Relaxed structures: Pnma LaYO3(100) on F-43m CuBr(100)

2 cells of LaYO3(100) on 6 of CuBr(100), with [001] along [001]; the film is strained by −0.6% and −4.2% in the plane and +2.1% along its normal. The learned potential PET-MAD placed the film on the substrate, for up to three pairs of terminations. DFT then relaxed up to 6 Å on each side of the interface, with the rest of the substrate held and the rest of the film rigid, and the same atoms of each slab alone.

The interface (48 Br, 48 Cu, 24 La, 72 O and 24 Y atoms), relaxed in r2SCAN+rVV10:
216
Lattice="3.9765 3.9765 0 -11.9295 11.9295 0 0 0 53.76" pbc="T T F"
Br -1.724 3.981 7.137
Br -5.701 7.957 7.137
Br -9.677 11.934 7.137
Br 1.783 3.982 7.151
Br -2.193 7.958 7.151
Br -6.17 11.934 7.151
Cu -3.946 3.954 7.626
Cu -7.922 7.931 7.626
Cu -11.899 11.907 7.626
Cu 1.966 1.979 8.514
Cu -2.01 5.956 8.514
Cu 1.96 5.986 8.517
Cu -5.987 9.932 8.514
Cu -2.017 9.963 8.517
Cu -5.993 13.939 8.517
Br -0.011 1.989 10.056
Br -3.987 5.966 10.056
Br -0.012 5.964 10.059
Br -7.964 9.942 10.056
Br -3.988 9.94 10.059
Br -7.965 13.917 10.059
Cu 0 0 11.454
Cu -3.977 3.977 11.454
Cu 0 3.977 11.454
Cu -7.953 7.953 11.454
Cu -3.976 7.953 11.454
Cu -7.953 11.93 11.454
Br -1.988 3.977 12.86
Br 1.988 3.976 12.86
Br -5.965 7.953 12.86
Br -1.988 7.953 12.86
Br -9.941 11.93 12.86
Br -5.965 11.93 12.86
Cu -1.988 1.988 14.266
Cu 1.988 1.988 14.266
Cu -5.965 5.965 14.266
Cu -1.988 5.965 14.266
Cu -9.941 9.941 14.266
Cu -5.965 9.941 14.266
Br 0 1.988 15.672
Br -3.977 5.965 15.672
Br 0 5.965 15.672
Br -7.953 9.941 15.672
Br -3.977 9.941 15.672
Br -7.953 13.918 15.672
Cu 0 0 17.078
Cu -3.977 3.977 17.078
Cu 0 3.977 17.078
Cu -7.953 7.953 17.078
Cu -3.976 7.953 17.078
Cu -7.953 11.93 17.078
Br -1.988 3.977 18.483
Br 1.988 3.976 18.483
Br -5.965 7.953 18.483
Br -1.988 7.953 18.483
Br -9.941 11.93 18.483
Br -5.965 11.93 18.483
Cu -1.988 1.988 19.889
Cu 1.988 1.988 19.889
Cu -5.965 5.965 19.889
Cu -1.988 5.965 19.889
Cu -9.941 9.941 19.889
Cu -5.965 9.941 19.889
Br 0 1.988 21.295
Br -3.977 5.965 21.295
Br 0 5.965 21.295
Br -7.953 9.941 21.295
Br -3.977 9.941 21.295
Br -7.953 13.918 21.295
Cu 0.141 3.998 22.71
Cu 3.898 3.991 22.659
Cu -4.064 7.95 22.732
Cu -0.106 7.956 22.684
Cu -7.648 11.905 22.67
Cu -4.089 11.914 22.75
Br -1.985 3.957 23.933
Br -9.889 11.943 23.875
Br -2.03 7.989 24.104
Br 2.046 3.781 24.16
Br -6.017 7.952 24.172
Br -5.933 12.105 24.287
Cu 1.728 5.893 25.204
Cu -1.759 5.923 25.34
Cu -6.057 10.005 25.534
Cu -5.878 6.005 25.661
Cu -9.937 13.476 25.703
Cu -10.122 10.681 25.887
Br -0.167 2.258 26.551
Br -3.741 5.645 26.746
Br -3.985 9.78 26.929
Br -8.042 10.241 26.889
Br 0.049 6.107 26.988
Br -8.085 13.95 27.243
Cu -11.168 12.241 27.582
Cu -4.463 7.771 27.948
Cu -0.792 4.242 28.002
O -1.66 3.436 29.409
O -4.975 6.75 29.426
O -10.847 12.623 29.421
O -7.605 9.406 29.694
O 1.716 4.1 30.002
La -2.809 5.592 30.032
La -8.69 11.487 29.958
O -4.239 10.115 30.229
Y 0.798 6.059 30.275
Y -2.316 9.186 30.303
Y -8.257 15.09 30.309
Y -5.157 12.048 30.369
O -0.387 7.989 30.483
O -6.336 13.96 30.524
La 0.212 2.522 30.664
La -5.819 8.559 30.742
O -0.918 5.336 31.527
O -3.038 7.446 31.534
O -9.039 13.408 31.518
O -6.907 11.341 31.601
O 0.035 0.248 32.184
O -2.162 2.448 32.17
O -5.891 6.154 32.21
O -8.218 8.409 32.309
O 0.708 3.106 33.009
La -0.897 7.479 32.986
La -6.848 13.431 33.005
O -5.288 9.048 33.096
Y -1.283 4.104 33.389
Y -4.263 7.073 33.41
Y -7.271 10.078 33.422
Y -10.218 13.034 33.395
O -3.279 5.073 33.703
O -9.263 11.05 33.749
La 2.271 4.673 33.769
La -3.705 10.628 33.778
O -0.466 5.764 34.609
O -2.608 7.899 34.607
O -6.431 11.729 34.609
O -8.573 13.864 34.607
O 0.536 0.791 35.299
O -1.614 2.923 35.293
O -5.428 6.756 35.299
O -7.579 8.888 35.293
O 1.675 4.076 36.127
La -2.703 5.665 36.139
O -4.289 10.04 36.127
La -8.667 11.63 36.139
Y 0.696 6.08 36.503
Y -2.284 9.061 36.501
Y -5.269 12.045 36.503
Y -8.249 15.026 36.501
La 0.12 2.516 36.861
O -0.283 8.082 36.872
La -5.845 8.481 36.861
O -6.247 14.047 36.872
O -0.967 5.256 37.71
O -3.115 7.389 37.703
O -6.932 11.221 37.71
O -9.08 13.354 37.703
O 0.024 0.288 38.392
O -2.124 2.421 38.401
O -5.941 6.253 38.392
O -8.089 8.386 38.401
O 0.712 3.111 39.229
La -0.874 7.485 39.243
O -5.253 9.075 39.229
La -6.839 13.45 39.243
Y -1.29 4.091 39.602
Y -4.274 7.072 39.599
Y -7.254 10.056 39.602
Y -10.239 13.037 39.599
La 2.269 4.672 39.963
O -3.294 5.069 39.974
La -3.696 10.637 39.963
O -9.259 11.034 39.974
O -0.466 5.764 40.809
O -2.608 7.899 40.807
O -6.431 11.729 40.809
O -8.573 13.864 40.807
O 0.536 0.791 41.499
O -1.614 2.923 41.493
O -5.428 6.756 41.499
O -7.579 8.888 41.493
La -2.71 5.661 42.314
La -8.675 11.626 42.314
O 1.69 4.091 42.369
O -4.275 10.056 42.369
Y 0.703 6.098 42.719
Y -2.267 9.071 42.715
Y -5.262 12.063 42.719
Y -8.232 15.036 42.715
La 0.097 2.499 43.09
O -0.279 8.088 43.133
La -5.868 8.464 43.09
O -6.244 14.053 43.133
O -0.972 5.191 43.86
O -3.175 7.397 43.86
O -6.937 11.156 43.86
O -9.14 13.361 43.86
O 0.068 0.395 44.535
O -2.007 2.471 44.535
O -5.897 6.359 44.535
O -7.972 8.435 44.535
O 0.596 2.996 45.612
La -0.804 7.561 45.58
O -5.369 8.961 45.612
La -6.768 13.526 45.58
Y -1.277 4.237 45.74
Y -4.129 7.088 45.741
Y -7.241 10.201 45.74
Y -10.094 13.053 45.741
La 2.179 4.578 46.052
La -3.786 10.543 46.052
O -3.231 5.132 46.151
O -9.196 11.097 46.151
O 0.11 5.678 46.632
O -2.689 8.479 46.629
O -5.854 11.643 46.632
O -8.654 14.444 46.629

The strained slab of Pnma LaYO3(100) alone (24 La, 72 O and 24 Y atoms), relaxed in r2SCAN+rVV10:
120
Lattice="3.9765 3.9765 0 -11.9295 11.9295 0 0 0 30.24" pbc="T T F"
O -1.688 3.504 6.556
O -4.867 6.683 6.557
O -7.653 9.469 6.555
O -10.832 12.647 6.557
O 1.738 4.145 6.995
O -4.227 10.11 6.995
La -2.805 5.566 7.174
La -8.769 11.531 7.173
Y 0.837 6.091 7.408
Y -2.281 9.208 7.408
Y -5.128 12.056 7.408
Y -8.245 15.173 7.408
O -0.437 7.934 7.508
O -6.401 13.9 7.509
La 0.188 2.595 7.609
La -5.777 8.56 7.609
O -0.904 5.36 8.648
O -3.011 7.465 8.647
O -6.869 11.324 8.648
O -8.975 13.43 8.647
O 0.041 0.215 9.297
O -2.188 2.449 9.296
O -5.924 6.179 9.298
O -8.153 8.413 9.296
O 0.714 3.121 10.049
O -5.25 9.086 10.049
La -0.899 7.473 10.073
La -6.863 13.438 10.073
Y -1.27 4.103 10.458
Y -4.269 7.101 10.455
Y -7.235 10.068 10.458
Y -10.233 13.065 10.455
O -3.276 5.095 10.745
O -9.24 11.06 10.745
La 2.266 4.673 10.847
La -3.699 10.638 10.847
O -0.468 5.767 11.677
O -2.61 7.902 11.674
O -6.432 11.732 11.677
O -8.575 13.867 11.674
O 0.535 0.794 12.367
O -1.615 2.926 12.361
O -5.43 6.759 12.367
O -7.58 8.891 12.361
O 1.674 4.079 13.195
La -2.704 5.668 13.207
O -4.291 10.043 13.195
La -8.669 11.633 13.207
Y 0.694 6.083 13.571
Y -2.286 9.064 13.568
Y -5.271 12.048 13.571
Y -8.251 15.029 13.568
La 0.118 2.519 13.929
O -0.284 8.085 13.94
La -5.847 8.484 13.929
O -6.249 14.05 13.94
O -0.969 5.259 14.778
O -3.117 7.392 14.771
O -6.934 11.224 14.778
O -9.082 13.357 14.771
O 0.023 0.291 15.46
O -2.126 2.424 15.468
O -5.942 6.256 15.46
O -8.091 8.389 15.468
O 0.71 3.114 16.297
La -0.876 7.488 16.311
O -5.255 9.078 16.297
La -6.841 13.453 16.311
Y -1.291 4.094 16.669
Y -4.276 7.075 16.667
Y -7.256 10.059 16.669
Y -10.241 13.04 16.667
La 2.267 4.675 17.031
O -3.296 5.072 17.042
La -3.698 10.64 17.031
O -9.261 11.037 17.042
O -0.468 5.767 17.877
O -2.61 7.902 17.874
O -6.432 11.732 17.877
O -8.575 13.867 17.874
O 0.535 0.794 18.567
O -1.615 2.926 18.561
O -5.43 6.759 18.567
O -7.58 8.891 18.561
O 1.688 4.094 19.437
La -2.712 5.664 19.382
O -4.276 10.059 19.437
La -8.677 11.629 19.382
Y 0.701 6.101 19.786
Y -2.269 9.074 19.783
Y -5.263 12.066 19.786
Y -8.233 15.039 19.783
La 0.095 2.502 20.158
O -0.281 8.091 20.201
La -5.87 8.467 20.158
O -6.245 14.056 20.201
O -0.974 5.194 20.927
O -3.176 7.4 20.927
O -6.938 11.159 20.927
O -9.141 13.364 20.927
O 0.066 0.398 21.603
O -2.009 2.474 21.602
O -5.899 6.362 21.603
O -7.974 8.438 21.602
La -0.805 7.564 22.648
La -6.77 13.529 22.648
O 0.594 2.999 22.68
O -5.371 8.964 22.68
Y -1.278 4.24 22.808
Y -4.13 7.091 22.809
Y -7.243 10.204 22.808
Y -10.095 13.056 22.809
La 2.177 4.581 23.12
La -3.788 10.546 23.12
O -3.233 5.135 23.218
O -9.197 11.1 23.218
O 0.109 5.681 23.7
O -2.69 8.482 23.696
O -5.856 11.646 23.7
O -8.655 14.447 23.696

The interface (48 Br, 48 Cu, 24 La, 72 O and 24 Y atoms), relaxed in r2SCAN+rVV10:
216
Lattice="3.9765 3.9765 0 -11.9295 11.9295 0 0 0 56" pbc="T T F"
Br 1.957 3.978 7.091
Br -2.019 7.954 7.091
Br -5.996 11.931 7.091
Cu 1.988 2.698 9.004
Cu 1.988 5.256 9.006
Cu -1.988 6.675 9.004
Cu -1.988 9.232 9.006
Cu -5.965 10.652 9.004
Cu -5.965 13.209 9.006
Br -0.003 1.989 10.181
Br -3.98 5.965 10.181
Br -0.004 5.969 10.18
Br -7.956 9.942 10.181
Br -3.981 9.945 10.18
Br -7.957 13.922 10.18
Cu -0.002 0.002 11.578
Cu -3.979 3.978 11.578
Cu 0.003 3.979 11.576
Cu -7.955 7.955 11.578
Cu -3.973 7.956 11.576
Cu -7.95 11.932 11.576
Br -1.988 3.977 12.997
Br 1.988 3.976 12.997
Br -5.965 7.953 12.997
Br -1.988 7.953 12.997
Br -9.941 11.93 12.997
Br -5.965 11.93 12.997
Cu -1.988 1.988 14.403
Cu 1.988 1.988 14.403
Cu -5.965 5.965 14.403
Cu -1.988 5.965 14.403
Cu -9.941 9.941 14.403
Cu -5.965 9.941 14.403
Br 0 1.988 15.809
Br -3.977 5.965 15.809
Br 0 5.965 15.809
Br -7.953 9.941 15.809
Br -3.977 9.941 15.809
Br -7.953 13.918 15.809
Cu 0 0 17.215
Cu -3.977 3.977 17.215
Cu 0 3.977 17.215
Cu -7.953 7.953 17.215
Cu -3.976 7.953 17.215
Cu -7.953 11.93 17.215
Br -1.988 3.977 18.621
Br 1.988 3.976 18.621
Br -5.965 7.953 18.621
Br -1.988 7.953 18.621
Br -9.941 11.93 18.621
Br -5.965 11.93 18.621
Cu -1.988 1.988 20.027
Cu 1.988 1.988 20.027
Cu -5.965 5.965 20.027
Cu -1.988 5.965 20.027
Cu -9.941 9.941 20.027
Cu -5.965 9.941 20.027
Br 0 1.988 21.433
Br -3.977 5.965 21.433
Br 0 5.965 21.433
Br -7.953 9.941 21.433
Br -3.977 9.941 21.433
Br -7.953 13.918 21.433
Cu 0 0 22.839
Cu -3.977 3.977 22.839
Cu 0 3.977 22.839
Cu -7.953 7.953 22.839
Cu -3.976 7.953 22.839
Cu -7.953 11.93 22.839
Br -1.963 3.924 24.235
Br -1.981 7.784 24.175
Br -6.001 8.056 24.156
Br -9.926 11.894 24.229
Br 1.997 3.817 24.267
Br -5.99 12.172 24.258
Cu -3.092 9.85 24.712
Cu -1.168 1.845 25.256
Cu -5.556 10.121 25.366
Cu 1.536 1.683 25.824
Cu -1.989 5.792 26.099
Cu -9.925 10.357 26.143
Br -4.317 6.086 26.309
Br 0.174 5.991 26.966
Br -7.682 9.836 27.017
Br -8.108 13.862 27.047
Br -3.888 10.021 27.058
Br -0.155 2.258 27.348
Cu -3.482 4.372 27.624
Cu -11.2 11.995 27.795
Cu -4.46 7.917 27.896
Cu -8.717 11.64 28.085
Cu -6.961 8.148 28.481
Cu -1.306 5.304 28.606
Br -2.819 4.116 29.823
Br -5.463 6.996 29.78
Br -10.037 12.21 29.897
O 2.121 3.808 31.723
O -0.66 6.532 31.683
O -3.874 9.794 31.738
O -6.628 12.539 31.691
O -7.181 9.231 32.159
O -1.185 3.248 32.307
La -1.76 8.679 32.325
La -7.713 14.635 32.35
Y 0.764 2.351 32.625
Y -2.11 5.211 32.634
Y -5.225 8.331 32.611
Y -8.071 11.181 32.607
La 1.227 5.664 32.844
O -3.331 7.104 32.786
La -4.756 11.664 32.823
O -9.271 13.075 32.868
O 0.017 0.613 33.842
O -3.871 4.459 33.818
O -5.955 6.57 33.826
O -9.803 10.423 33.829
O 1.082 3.342 34.496
O -1.15 5.552 34.518
O -4.89 9.278 34.516
O -7.075 11.501 34.48
O -2.227 2.24 35.269
La -3.831 6.609 35.281
O -8.179 8.212 35.254
La -9.787 12.566 35.292
Y 2.745 4.233 35.669
Y -0.234 7.21 35.669
Y -3.224 10.198 35.658
Y -6.191 13.168 35.665
O -2.238 8.195 35.984
O -8.192 14.159 35.983
La -0.67 3.799 36.053
La -6.627 9.762 36.059
O 0.424 1.063 36.881
O -3.399 4.893 36.884
O -5.541 7.028 36.881
O -9.363 10.857 36.884
O 1.58 3.896 37.574
O -0.57 6.028 37.568
O -4.384 9.861 37.574
O -6.535 11.993 37.568
O -1.257 3.204 38.402
La -1.659 8.77 38.414
O -7.222 9.169 38.402
La -7.623 14.735 38.414
Y 0.748 2.225 38.775
Y -2.237 5.209 38.778
Y -5.217 8.19 38.775
Y -8.201 11.174 38.778
La 1.164 5.621 39.136
O -3.215 7.211 39.147
La -4.801 11.586 39.136
O -9.18 13.176 39.147
O -0.083 0.553 39.978
O -3.9 4.385 39.985
O -6.048 6.518 39.978
O -9.864 10.35 39.985
O 1.068 3.394 40.667
O -1.08 5.526 40.675
O -4.896 9.358 40.667
O -7.045 11.491 40.675
O -2.221 2.24 41.504
La -3.807 6.614 41.518
O -8.185 8.204 41.504
La -9.771 12.579 41.518
Y 2.734 4.213 41.874
Y -0.246 7.196 41.876
Y -3.23 10.177 41.874
Y -6.21 13.161 41.876
La -0.664 3.801 42.237
O -2.25 8.175 42.249
La -6.629 9.766 42.237
O -8.215 14.139 42.249
O 0.424 1.063 43.081
O -3.399 4.893 43.084
O -5.541 7.028 43.081
O -9.363 10.857 43.084
O 1.58 3.896 43.774
O -0.57 6.028 43.768
O -4.384 9.861 43.774
O -6.535 11.993 43.768
O -1.243 3.22 44.644
La -1.666 8.766 44.589
O -7.207 9.185 44.644
La -7.631 14.731 44.589
Y 0.765 2.235 44.99
Y -2.229 5.227 44.993
Y -5.199 8.2 44.99
Y -8.194 11.192 44.993
La 1.141 5.604 45.365
O -3.211 7.217 45.408
La -4.824 11.569 45.365
O -9.176 13.182 45.408
O -0.143 0.561 46.134
O -3.905 4.32 46.134
O -6.107 6.526 46.134
O -9.869 10.285 46.134
O 1.112 3.5 46.81
O -0.963 5.576 46.809
O -4.853 9.465 46.81
O -6.928 11.541 46.809
O 1.64 6.101 47.887
La -3.736 6.69 47.855
O -4.325 12.066 47.887
La -9.701 12.655 47.855
Y 2.88 4.228 48.016
Y -0.233 7.342 48.015
Y -3.085 10.193 48.016
Y -6.197 13.307 48.015
La -0.754 3.707 48.327
La -6.718 9.672 48.327
O -2.187 8.237 48.425
O -8.152 14.202 48.425
O 0.343 1.643 48.903
O -2.822 4.807 48.907
O -5.621 7.608 48.903
O -8.787 10.772 48.907
